Relaxed structures from a DFT study of interstitial He at the quadruple Shockley stacking fault (4,4) on (0001) in SiC (P63mc); 4H polytype

They can include metastable forms, forms that only their symmetry keeps from distorting, and reference structures, such as a clean host or a free molecule. Many lattices were held, and may come from another functional. Learned potentials proposed many of the starting structures, and made any amorphous part.

A periodic cell with the fault and a point defect at one site (144 C, 1 He and 144 Si atoms), relaxed in r2SCAN:
289
Lattice="9.2277 -5.3276 0 0 10.6552 0 0 0 30.1986" pbc="T T T"
Si 4.614 -2.664 0.007
Si 7.689 -2.664 0.007
Si 0 0 0.007
Si 3.076 0 0.007
Si 6.152 0 0.007
Si 1.538 2.664 0.007
Si 4.614 2.664 0.007
Si 7.689 2.664 0.007
Si 0 5.328 0.007
Si 3.076 5.328 0.007
Si 6.151 5.327 0.007
Si 1.538 7.991 0.007
C 4.614 -2.664 1.899
C 7.69 -2.664 1.899
C 0 0 1.899
C 3.076 0 1.899
C 6.152 0 1.899
C 1.538 2.664 1.899
C 4.614 2.664 1.899
C 7.69 2.664 1.899
C 0 5.328 1.899
C 3.076 5.328 1.899
C 6.151 5.327 1.899
C 1.538 7.991 1.899
Si 6.152 -3.552 2.523
Si 1.538 -0.888 2.523
Si 4.614 -0.888 2.524
Si 7.69 -0.888 2.523
Si 0 1.776 2.524
Si 3.076 1.776 2.524
Si 6.152 1.776 2.524
Si 1.538 4.44 2.524
Si 4.613 4.44 2.524
Si 7.689 4.44 2.523
Si 0 7.103 2.523
Si 3.076 7.103 2.523
C 6.151 -3.552 4.409
C 1.537 -0.888 4.409
C 4.614 -0.888 4.409
C 7.69 -0.888 4.409
C 0 1.776 4.409
C 3.076 1.776 4.409
C 6.152 1.776 4.409
C 1.538 4.44 4.409
C 4.613 4.44 4.409
C 7.689 4.44 4.409
C 0 7.104 4.409
C 3.076 7.104 4.409
Si 7.689 -4.44 5.04
Si 3.076 -1.775 5.04
Si 6.152 -1.776 5.04
Si 1.538 0.888 5.041
Si 4.614 0.888 5.041
Si 7.69 0.888 5.04
Si 0 3.551 5.04
Si 3.076 3.552 5.041
Si 6.151 3.551 5.04
Si 1.538 6.216 5.04
Si 4.613 6.216 5.04
Si -0.001 8.879 5.04
C 3.075 -1.774 6.932
C 6.152 -1.776 6.932
C 1.538 0.888 6.932
C 4.613 0.888 6.932
C 7.69 0.887 6.932
C 0.001 3.551 6.932
C 3.075 3.552 6.932
C 6.15 3.551 6.932
C 9.226 3.551 6.932
C 1.538 6.216 6.932
C 4.613 6.216 6.932
C 7.689 6.215 6.932
Si 6.151 -3.552 7.558
Si 1.536 -0.888 7.556
Si 4.614 -0.888 7.556
Si 7.691 -0.889 7.556
Si -0.001 1.775 7.556
Si 3.075 1.776 7.559
Si 6.152 1.775 7.556
Si 1.538 4.44 7.556
Si 4.613 4.44 7.556
Si 7.687 4.438 7.556
Si 0 7.103 7.558
Si 3.075 7.106 7.556
C 6.151 -3.552 9.445
C 9.226 -3.554 9.442
C 4.616 -0.888 9.442
C 7.694 -0.891 9.442
C 3.075 1.776 9.445
C 6.153 1.773 9.442
C 1.539 4.442 9.442
C 4.612 4.442 9.442
C 7.685 4.437 9.442
C 0 7.103 9.445
C 3.075 7.109 9.442
C 1.535 9.767 9.442
Si 4.615 -2.662 10.072
Si 7.69 -2.666 10.072
Si 3.075 -0.004 10.07
Si 6.157 -0.004 10.064
Si 1.535 2.665 10.07
Si 4.616 2.665 10.07
Si 7.689 2.662 10.072
Si 0.002 5.328 10.072
Si 3.075 5.334 10.063
Si 6.149 5.328 10.072
Si 9.221 5.324 10.064
Si 1.536 7.993 10.072
C 4.616 -2.661 11.961
C 7.69 -2.667 11.961
C 3.076 -0.013 11.951
C 6.175 -0.014 11.951
C 1.526 2.67 11.951
C 4.625 2.671 11.951
C 7.689 2.66 11.961
C 0.003 5.329 11.961
C 6.148 5.329 11.961
C 9.204 5.314 11.951
C 3.075 5.355 11.951
C 1.534 7.994 11.961
Si 6.156 -1.783 12.589
Si 9.226 -1.775 12.587
Si 1.491 0.861 12.569
Si 4.66 0.861 12.569
Si 7.699 0.887 12.589
Si 9.222 3.544 12.589
Si 3.075 3.606 12.569
Si 6.152 3.552 12.586
Si 1.533 6.224 12.589
Si 4.617 6.224 12.589
Si 7.68 6.215 12.589
Si 3.075 8.878 12.587
He 3.076 1.776 13.22
C 3.076 -1.774 14.477
C 6.154 -1.778 14.476
C 1.525 0.881 14.486
C 4.626 0.881 14.486
C 7.693 0.887 14.476
C 9.225 3.55 14.476
C 0.001 3.551 14.477
C 3.076 3.566 14.486
C 6.15 3.551 14.477
C 1.537 6.219 14.476
C 4.614 6.219 14.476
C 7.686 6.214 14.476
Si 6.151 -3.552 15.108
Si 9.224 -3.554 15.112
Si 4.618 -0.889 15.111
Si 7.692 -0.889 15.108
Si 6.155 1.773 15.111
Si 1.539 4.444 15.111
Si 4.612 4.444 15.111
Si 7.687 4.438 15.108
Si 0 7.103 15.108
Si 3.076 7.106 15.108
Si 1.534 9.766 15.111
Si 3.076 1.776 15.167
C 6.152 -3.552 17.002
C 9.226 -3.551 17.006
C 4.614 -0.889 17.006
C 7.689 -0.888 17.002
C 3.076 1.776 17.031
C 6.153 1.777 17.006
C 1.537 4.441 17.005
C 4.615 4.44 17.006
C 7.69 4.44 17.002
C 0 7.104 17.002
C 3.076 7.103 17.002
C 1.538 9.766 17.006
Si 7.689 -4.44 17.628
Si 3.076 -1.777 17.629
Si 6.152 -1.776 17.628
Si 9.227 -1.775 17.629
Si 1.532 0.885 17.637
Si 4.619 0.885 17.636
Si 7.69 0.888 17.628
Si 3.076 3.558 17.636
Si 6.153 3.552 17.629
Si 1.538 6.216 17.628
Si 4.614 6.216 17.628
Si 0 8.879 17.628
C 7.689 -4.44 19.515
C 3.076 -1.776 19.516
C 6.153 -1.776 19.515
C 1.536 0.887 19.52
C 4.616 0.887 19.52
C 7.69 0.888 19.515
C 0 3.552 19.516
C 3.076 3.554 19.52
C 6.152 3.552 19.516
C 1.538 6.217 19.515
C 4.614 6.217 19.515
C -0.001 8.879 19.516
Si 4.614 -2.663 20.143
Si 7.69 -2.664 20.143
Si 3.076 -0.001 20.144
Si 6.154 -0.001 20.144
Si 1.537 2.665 20.144
Si 4.615 2.665 20.144
Si 7.69 2.664 20.143
Si 0 5.328 20.143
Si 3.076 5.33 20.144
Si 6.152 5.328 20.143
Si 9.226 5.327 20.144
Si 1.538 7.992 20.143
C 4.614 -2.663 22.03
C 7.69 -2.664 22.03
C 0 0 22.031
C 3.076 0 22.031
C 6.153 0 22.031
C 1.538 2.664 22.031
C 4.614 2.664 22.031
C 7.69 2.664 22.03
C 0.001 5.328 22.03
C 3.076 5.329 22.031
C 6.152 5.328 22.03
C 1.538 7.992 22.03
Si 6.152 -3.551 22.656
Si 1.538 -0.888 22.656
Si 4.614 -0.888 22.656
Si 7.691 -0.888 22.656
Si 0 1.776 22.656
Si 3.076 1.776 22.656
Si 6.152 1.776 22.656
Si 1.538 4.44 22.656
Si 4.614 4.44 22.656
Si 7.69 4.44 22.656
Si 0 7.104 22.656
Si 3.076 7.105 22.656
C 6.152 -3.551 24.542
C 1.538 -0.888 24.542
C 4.614 -0.888 24.542
C 7.69 -0.888 24.542
C 0 1.776 24.542
C 3.076 1.776 24.542
C 6.152 1.776 24.542
C 1.538 4.44 24.542
C 4.614 4.44 24.542
C 7.69 4.44 24.542
C 0 7.104 24.542
C 3.076 7.104 24.542
Si 7.69 -4.44 25.173
Si 3.076 -1.775 25.173
Si 6.152 -1.776 25.173
Si 1.538 0.888 25.173
Si 4.614 0.888 25.173
Si 7.69 0.888 25.173
Si 0 3.552 25.173
Si 3.076 3.552 25.173
Si 6.152 3.552 25.173
Si 1.538 6.216 25.173
Si 4.614 6.216 25.173
Si 0 8.88 25.173
C 7.69 -4.44 27.065
C 3.076 -1.776 27.065
C 6.152 -1.776 27.065
C 1.538 0.888 27.065
C 4.614 0.888 27.065
C 7.69 0.888 27.065
C 0 3.552 27.065
C 3.076 3.552 27.065
C 6.152 3.552 27.065
C 1.538 6.216 27.065
C 4.614 6.216 27.065
C 0 8.879 27.065
Si 6.152 -3.552 27.689
Si 1.538 -0.888 27.689
Si 4.614 -0.888 27.689
Si 7.69 -0.888 27.689
Si 0 1.776 27.689
Si 3.076 1.776 27.689
Si 6.152 1.776 27.689
Si 1.538 4.44 27.689
Si 4.614 4.44 27.689
Si 7.69 4.44 27.689
Si 0 7.104 27.689
Si 3.076 7.104 27.689
C 6.152 -3.552 29.575
C 1.538 -0.888 29.575
C 4.614 -0.888 29.575
C 7.689 -0.888 29.575
C 0 1.776 29.575
C 3.076 1.776 29.575
C 6.152 1.776 29.575
C 1.538 4.44 29.575
C 4.614 4.44 29.575
C 7.689 4.44 29.575
C 0 7.103 29.575
C 3.076 7.103 29.575

A periodic cell with the fault and a point defect at one site (144 C, 1 He and 144 Si atoms), relaxed in r2SCAN:
289
Lattice="9.2277 -5.3276 0 0 10.6552 0 0 0 30.1986" pbc="T T T"
Si 4.615 -2.665 0.008
Si 7.691 -2.665 0.008
Si 0.001 -0.001 0.008
Si 3.077 -0.001 0.008
Si 6.153 -0.001 0.008
Si 1.539 2.663 0.008
Si 4.615 2.663 0.008
Si 7.691 2.663 0.008
Si 0.001 5.327 0.008
Si 3.077 5.327 0.008
Si 6.153 5.327 0.008
Si 1.539 7.991 0.008
C 4.615 -2.665 1.9
C 7.691 -2.665 1.9
C 0.001 -0.001 1.9
C 3.077 -0.001 1.9
C 6.153 -0.001 1.9
C 1.539 2.663 1.9
C 4.615 2.663 1.9
C 7.691 2.663 1.9
C 0.001 5.327 1.9
C 3.077 5.327 1.9
C 6.153 5.327 1.9
C 1.539 7.991 1.9
Si 6.153 -3.553 2.525
Si 1.539 -0.889 2.525
Si 4.615 -0.889 2.525
Si 7.691 -0.889 2.525
Si 0.001 1.775 2.525
Si 3.077 1.775 2.525
Si 6.153 1.775 2.525
Si 1.539 4.439 2.525
Si 4.615 4.439 2.525
Si 7.691 4.439 2.525
Si 0.001 7.103 2.524
Si 3.077 7.103 2.525
C 6.153 -3.553 4.41
C 1.539 -0.889 4.41
C 4.615 -0.889 4.41
C 7.691 -0.889 4.41
C 0.001 1.775 4.41
C 3.077 1.775 4.41
C 6.153 1.775 4.41
C 1.539 4.439 4.41
C 4.615 4.439 4.41
C 7.691 4.439 4.41
C 0.001 7.103 4.41
C 3.077 7.103 4.41
Si 7.691 -4.441 5.042
Si 3.077 -1.777 5.042
Si 6.153 -1.777 5.042
Si 1.539 0.887 5.042
Si 4.615 0.887 5.042
Si 7.691 0.887 5.042
Si 0.001 3.551 5.042
Si 3.077 3.551 5.042
Si 6.153 3.551 5.042
Si 1.539 6.215 5.042
Si 4.615 6.215 5.042
Si 0.001 8.879 5.042
C 7.691 -4.441 6.934
C 3.077 -1.777 6.934
C 6.153 -1.777 6.934
C 1.538 0.887 6.934
C 4.614 0.887 6.934
C 7.691 0.887 6.934
C 0.001 3.551 6.934
C 3.076 3.551 6.934
C 6.153 3.551 6.934
C 1.539 6.215 6.934
C 4.615 6.215 6.934
C 0.001 8.879 6.934
Si 6.153 -3.553 7.558
Si 1.538 -0.889 7.559
Si 4.615 -0.889 7.559
Si 7.69 -0.888 7.559
Si 0.001 1.775 7.559
Si 3.076 1.775 7.558
Si 6.152 1.775 7.559
Si 1.539 4.439 7.559
Si 4.614 4.439 7.559
Si 7.691 4.439 7.559
Si 0.001 7.103 7.558
Si 3.077 7.103 7.559
C 6.153 -3.553 9.444
C 1.538 -0.888 9.445
C 4.615 -0.889 9.445
C 7.691 -0.888 9.445
C 0.001 1.775 9.445
C 3.075 1.775 9.444
C 6.152 1.775 9.445
C 1.538 4.44 9.445
C 4.614 4.439 9.445
C 7.69 4.439 9.445
C 0.001 7.104 9.444
C 3.077 7.103 9.445
Si 4.616 -2.665 10.071
Si 7.691 -2.664 10.072
Si 0.001 -0.001 10.074
Si 3.077 -0.001 10.072
Si 6.152 -0.001 10.072
Si 1.538 2.663 10.072
Si 4.613 2.662 10.071
Si 7.69 2.663 10.072
Si 0 5.329 10.071
Si 3.076 5.327 10.072
Si 6.152 5.326 10.072
Si 1.539 7.991 10.072
C 4.618 -2.667 11.957
C 7.691 -2.663 11.959
C 0.001 -0.001 11.962
C 3.077 -0.002 11.959
C 6.152 -0.001 11.96
C 1.537 2.665 11.959
C 4.61 2.661 11.957
C 7.689 2.663 11.959
C 0.001 5.332 11.957
C 3.076 5.327 11.96
C 6.152 5.326 11.959
C 1.54 7.991 11.959
Si 7.689 -4.439 12.588
Si 3.082 -1.78 12.579
Si 6.154 -1.776 12.586
Si 1.54 0.888 12.587
Si 4.614 0.886 12.586
Si 7.689 0.889 12.586
Si 6.147 3.548 12.579
Si 0 3.557 12.579
Si 3.075 3.551 12.586
Si 1.54 6.216 12.586
Si 4.615 6.213 12.586
Si 0.001 8.877 12.587
C 7.684 -4.437 14.472
C 3.096 -1.787 14.464
C 6.155 -1.775 14.474
C 1.544 0.891 14.472
C 4.614 0.884 14.474
C 7.688 0.89 14.474
C 6.133 3.54 14.464
C 0 3.573 14.464
C 3.073 3.552 14.474
C 1.541 6.217 14.474
C 4.615 6.212 14.474
C 0.001 8.872 14.472
Si 6.151 -3.552 15.105
Si 1.577 -0.911 15.09
Si 4.621 -0.89 15.107
Si 7.688 -0.882 15.107
Si 0 1.82 15.09
Si 3.077 1.776 15.105
Si 6.148 1.77 15.107
Si 1.541 4.446 15.107
Si 4.607 4.438 15.107
Si 7.652 4.417 15.09
Si 0 7.102 15.105
Si 3.081 7.098 15.107
He 0 0 15.944
C 6.147 -3.549 16.999
C 1.564 -0.903 17.007
C 4.617 -0.889 17
C 7.689 -0.885 17
C 0 1.804 17.007
C 3.082 1.778 16.999
C 6.15 1.773 17
C 1.539 4.442 17
C 4.611 4.438 17
C 7.665 4.425 17.007
C 0 7.097 16.999
C 3.079 7.101 17
Si 7.679 -4.434 17.631
Si 3.086 -1.782 17.634
Si 6.153 -1.775 17.626
Si 1.549 0.894 17.631
Si 4.615 0.886 17.626
Si 7.688 0.888 17.626
Si 6.142 3.546 17.634
Si 0 3.562 17.634
Si 3.075 3.553 17.626
Si 1.54 6.215 17.626
Si 4.614 6.213 17.626
Si 0 8.866 17.631
C 7.689 -4.44 19.516
C 3.081 -1.779 19.519
C 6.153 -1.776 19.514
C 1.54 0.888 19.516
C 4.614 0.887 19.514
C 7.69 0.888 19.514
C 6.148 3.549 19.519
C 0 3.556 19.519
C 3.075 3.551 19.514
C 1.539 6.216 19.514
C 4.615 6.214 19.514
C 0 8.877 19.516
Si 4.617 -2.666 20.144
Si 7.691 -2.663 20.143
Si 0.001 -0.001 20.14
Si 3.078 -0.002 20.143
Si 6.152 -0.001 20.141
Si 1.538 2.665 20.143
Si 4.612 2.662 20.144
Si 7.688 2.663 20.142
Si 0 5.33 20.144
Si 3.076 5.327 20.141
Si 6.151 5.326 20.142
Si 1.54 7.99 20.143
C 4.616 -2.665 22.03
C 7.69 -2.664 22.029
C 0.001 -0.001 22.028
C 3.077 -0.001 22.029
C 6.152 -0.001 22.028
C 1.538 2.663 22.029
C 4.613 2.662 22.03
C 7.69 2.663 22.029
C 0.001 5.329 22.03
C 3.076 5.327 22.028
C 6.152 5.327 22.029
C 1.539 7.991 22.029
Si 6.153 -3.553 22.656
Si 1.539 -0.889 22.655
Si 4.615 -0.889 22.655
Si 7.69 -0.888 22.655
Si 0.001 1.775 22.655
Si 3.076 1.775 22.656
Si 6.152 1.775 22.655
Si 1.538 4.439 22.655
Si 4.614 4.439 22.655
Si 7.69 4.439 22.655
Si 0.001 7.104 22.656
Si 3.077 7.103 22.655
C 6.153 -3.553 24.542
C 1.539 -0.889 24.541
C 4.615 -0.889 24.542
C 7.69 -0.889 24.542
C 0.001 1.775 24.541
C 3.076 1.775 24.542
C 6.153 1.775 24.542
C 1.539 4.439 24.542
C 4.614 4.439 24.542
C 7.691 4.439 24.541
C 0.001 7.103 24.542
C 3.077 7.103 24.542
Si 7.691 -4.441 25.173
Si 3.077 -1.777 25.172
Si 6.153 -1.777 25.173
Si 1.539 0.887 25.173
Si 4.615 0.887 25.173
Si 7.691 0.887 25.173
Si 0.001 3.551 25.172
Si 3.077 3.551 25.173
Si 6.153 3.551 25.173
Si 1.539 6.215 25.173
Si 4.615 6.215 25.173
Si 0.001 8.879 25.173
C 7.691 -4.441 27.065
C 3.077 -1.777 27.065
C 6.153 -1.777 27.065
C 1.539 0.887 27.065
C 4.615 0.887 27.065
C 7.691 0.887 27.065
C 0.001 3.551 27.065
C 3.077 3.551 27.065
C 6.153 3.551 27.065
C 1.539 6.215 27.065
C 4.615 6.215 27.065
C 0.001 8.879 27.065
Si 6.153 -3.553 27.689
Si 1.539 -0.889 27.689
Si 4.615 -0.889 27.689
Si 7.691 -0.889 27.689
Si 0.001 1.775 27.689
Si 3.077 1.775 27.689
Si 6.153 1.775 27.689
Si 1.539 4.439 27.689
Si 4.615 4.439 27.689
Si 7.691 4.439 27.689
Si 0.001 7.103 27.689
Si 3.077 7.103 27.689
C 6.153 -3.553 29.575
C 1.539 -0.889 29.575
C 4.615 -0.889 29.575
C 7.691 -0.889 29.575
C 0.001 1.775 29.575
C 3.077 1.775 29.575
C 6.153 1.775 29.575
C 1.539 4.439 29.575
C 4.615 4.439 29.575
C 7.691 4.439 29.575
C 0.001 7.103 29.575
C 3.077 7.103 29.575

A periodic cell with the fault and a point defect at one site (144 C, 1 He and 144 Si atoms), relaxed in r2SCAN:
289
Lattice="9.2277 -5.3276 0 0 10.6552 0 0 0 30.1986" pbc="T T T"
Si 7.69 -2.666 0.008
Si 3.076 -0.002 0.008
Si 6.152 -0.002 0.008
Si 1.539 2.661 0.008
Si 4.615 2.661 0.008
Si 7.69 2.661 0.008
Si 0.001 5.325 0.008
Si 3.077 5.325 0.008
Si 6.153 5.325 0.008
Si 1.539 7.989 0.008
Si 4.614 7.989 0.008
Si 0.001 10.653 0.008
C 7.691 -2.667 1.9
C 3.077 -0.003 1.9
C 6.153 -0.003 1.9
C 1.539 2.661 1.9
C 4.615 2.661 1.9
C 7.691 2.661 1.9
C 0.001 5.325 1.9
C 3.077 5.325 1.9
C 6.153 5.325 1.9
C 1.539 7.989 1.9
C 4.615 7.989 1.9
C 0.001 10.652 1.9
Si 4.615 -0.891 2.525
Si 7.691 -0.891 2.525
Si 0.001 1.773 2.525
Si 3.077 1.773 2.525
Si 6.153 1.773 2.525
Si 1.539 4.437 2.525
Si 4.615 4.437 2.525
Si 7.691 4.437 2.525
Si 0.001 7.101 2.525
Si 3.077 7.101 2.525
Si 6.153 7.101 2.525
Si 1.539 9.765 2.525
C 4.615 -0.892 4.411
C 7.691 -0.892 4.411
C 0.001 1.772 4.41
C 3.077 1.772 4.41
C 6.153 1.772 4.41
C 1.539 4.436 4.41
C 4.615 4.436 4.411
C 7.691 4.436 4.41
C 0.002 7.1 4.41
C 3.077 7.1 4.411
C 6.153 7.1 4.411
C 1.539 9.764 4.41
Si 6.153 -1.78 5.042
Si 1.539 0.884 5.042
Si 4.615 0.884 5.042
Si 7.691 0.884 5.042
Si 0.001 3.548 5.042
Si 3.077 3.548 5.042
Si 6.153 3.548 5.042
Si 1.539 6.212 5.042
Si 4.615 6.212 5.042
Si 7.691 6.212 5.042
Si 0.001 8.876 5.042
Si 3.077 8.876 5.042
C 6.153 -1.78 6.934
C 1.539 0.884 6.934
C 4.615 0.884 6.934
C 7.691 0.884 6.934
C 0.002 3.547 6.934
C 3.077 3.547 6.934
C 6.153 3.547 6.934
C 1.539 6.211 6.934
C 4.615 6.211 6.934
C 7.691 6.211 6.934
C 0.001 8.875 6.934
C 3.077 8.875 6.934
Si 4.615 -0.892 7.559
Si 7.692 -0.892 7.558
Si 0.002 1.772 7.559
Si 3.077 1.772 7.559
Si 6.153 1.771 7.559
Si 1.539 4.435 7.559
Si 4.615 4.435 7.558
Si 7.691 4.435 7.559
Si 0.001 7.099 7.559
Si 3.077 7.099 7.559
Si 6.153 7.099 7.559
Si 1.539 9.764 7.558
C 4.616 -0.893 9.445
C 7.692 -0.894 9.444
C 0.002 1.771 9.446
C 3.077 1.771 9.446
C 6.153 1.77 9.445
C 1.539 4.434 9.446
C 4.614 4.434 9.444
C 7.69 4.435 9.445
C 0.001 7.099 9.445
C 3.077 7.099 9.445
C 6.153 7.098 9.445
C 1.539 9.763 9.445
Si 7.691 -2.67 10.072
Si 3.078 -0.005 10.072
Si 6.155 -0.006 10.07
Si 1.539 2.659 10.074
Si 4.615 2.658 10.072
Si 7.691 2.659 10.072
Si 0.002 5.323 10.072
Si 3.077 5.323 10.072
Si 6.151 5.321 10.071
Si 1.539 7.988 10.071
Si 4.615 7.986 10.072
Si 0.001 10.65 10.072
C 7.69 -2.672 11.959
C 3.079 -0.005 11.959
C 6.157 -0.008 11.957
C 1.539 2.658 11.962
C 4.616 2.657 11.959
C 7.691 2.658 11.96
C 0.002 5.323 11.959
C 3.076 5.323 11.959
C 6.148 5.32 11.957
C 1.539 7.99 11.957
C 4.615 7.986 11.96
C -0.001 10.649 11.959
Si 6.154 -1.783 12.586
Si 1.539 0.88 12.588
Si 4.62 0.879 12.579
Si 7.693 0.883 12.586
Si -0.001 3.547 12.587
Si 3.079 3.547 12.588
Si 6.152 3.544 12.586
Si 1.539 6.216 12.579
Si 4.613 6.21 12.586
Si 7.685 6.206 12.579
Si 0 8.874 12.586
Si 3.078 8.875 12.587
C 6.153 -1.785 14.474
C 9.222 -1.778 14.472
C 1.538 0.876 14.472
C 4.634 0.871 14.465
C 7.693 0.884 14.474
C 3.082 3.549 14.472
C 6.151 3.543 14.474
C 9.226 3.549 14.474
C 1.538 6.232 14.464
C 4.611 6.211 14.474
C 7.671 6.199 14.464
C 3.079 8.876 14.475
Si 9.19 -3.58 15.091
Si 4.619 -0.899 15.107
Si 7.689 -0.892 15.104
Si 3.114 1.748 15.09
Si 6.159 1.769 15.107
Si 9.226 1.777 15.107
Si 4.615 4.435 15.105
Si 7.686 4.429 15.107
Si 1.538 4.478 15.09
Si 3.079 7.105 15.107
Si 6.145 7.096 15.107
Si 1.538 9.761 15.105
He 1.538 2.658 15.945
C 9.203 -3.572 17.007
C 4.616 -0.895 17.001
C 7.684 -0.89 16.999
C 3.101 1.756 17.007
C 6.155 1.77 17
C 4.619 4.438 16.999
C 7.688 4.432 17
C 1.538 4.464 17.007
C 0 7.102 17
C 3.077 7.102 17
C 6.149 7.098 17
C 1.538 9.756 16.999
Si 6.152 -1.783 17.626
Si 9.217 -1.775 17.631
Si 1.538 0.871 17.632
Si 4.624 0.877 17.634
Si 7.691 0.885 17.626
Si 6.152 3.546 17.626
Si 9.226 3.547 17.626
Si 3.087 3.553 17.632
Si 1.538 6.222 17.634
Si 4.613 6.212 17.626
Si 7.68 6.205 17.634
Si 3.078 8.875 17.626
C 6.152 -1.781 19.514
C 9.227 -1.779 19.516
C 1.538 0.882 19.516
C 4.618 0.881 19.52
C 7.691 0.884 19.514
C 3.076 3.548 19.516
C 6.151 3.547 19.514
C 1.538 6.217 19.519
C 4.612 6.212 19.514
C 7.685 6.209 19.519
C -0.001 8.876 19.514
C 3.077 8.876 19.514
Si 7.689 -2.669 20.143
Si 3.078 -0.005 20.143
Si 6.154 -0.005 20.144
Si 1.538 2.66 20.14
Si 4.615 2.659 20.143
Si 7.689 2.66 20.141
Si 0 5.326 20.143
Si 3.075 5.325 20.143
Si 6.149 5.322 20.144
Si 9.226 5.323 20.143
Si 1.538 7.99 20.144
Si 4.614 7.987 20.141
C 7.689 -2.668 22.03
C 3.076 -0.004 22.03
C 6.153 -0.004 22.03
C 1.538 2.66 22.028
C 4.614 2.66 22.03
C 7.69 2.661 22.029
C 0 5.325 22.03
C 3.076 5.325 22.03
C 6.15 5.323 22.031
C 1.538 7.99 22.031
C 4.614 7.988 22.029
C 0 10.651 22.03
Si 4.615 -0.891 22.656
Si 7.69 -0.892 22.656
Si 0 1.772 22.655
Si 3.076 1.773 22.655
Si 6.152 1.772 22.655
Si 1.538 4.436 22.655
Si 4.613 4.436 22.656
Si 7.689 4.436 22.655
Si 0 7.101 22.656
Si 3.076 7.101 22.655
Si 6.151 7.1 22.656
Si 1.538 9.764 22.657
C 4.614 -0.891 24.542
C 7.69 -0.891 24.542
C 0 1.773 24.542
C 3.076 1.773 24.542
C 6.152 1.773 24.542
C 1.538 4.437 24.542
C 4.613 4.437 24.542
C 7.69 4.437 24.542
C 0 7.101 24.542
C 3.076 7.101 24.542
C 6.152 7.101 24.542
C 1.538 9.765 24.543
Si 6.152 -1.779 25.173
Si 1.538 0.885 25.173
Si 4.614 0.885 25.173
Si 7.69 0.885 25.173
Si 0 3.549 25.173
Si 3.075 3.549 25.173
Si 6.151 3.549 25.173
Si 1.538 6.213 25.173
Si 4.614 6.213 25.173
Si 7.69 6.213 25.173
Si 0 8.877 25.173
Si 3.076 8.877 25.173
C 6.152 -1.778 27.065
C 1.538 0.886 27.065
C 4.614 0.886 27.065
C 7.69 0.886 27.065
C 0 3.549 27.065
C 3.076 3.549 27.065
C 6.152 3.549 27.065
C 1.538 6.213 27.065
C 4.614 6.213 27.065
C 7.69 6.213 27.065
C 0 8.877 27.065
C 3.076 8.877 27.065
Si 4.614 -0.89 27.689
Si 7.69 -0.89 27.689
Si 0 1.774 27.689
Si 3.076 1.774 27.69
Si 6.152 1.774 27.689
Si 1.538 4.437 27.69
Si 4.614 4.437 27.689
Si 7.69 4.437 27.689
Si 0 7.101 27.69
Si 3.076 7.101 27.69
Si 6.152 7.101 27.689
Si 1.538 9.765 27.689
C 4.615 -0.89 29.575
C 7.69 -0.89 29.575
C 0.001 1.773 29.575
C 3.077 1.773 29.575
C 6.153 1.773 29.575
C 1.539 4.437 29.576
C 4.615 4.437 29.575
C 7.691 4.437 29.575
C 0.001 7.101 29.575
C 3.076 7.101 29.576
C 6.152 7.101 29.575
C 1.539 9.765 29.575
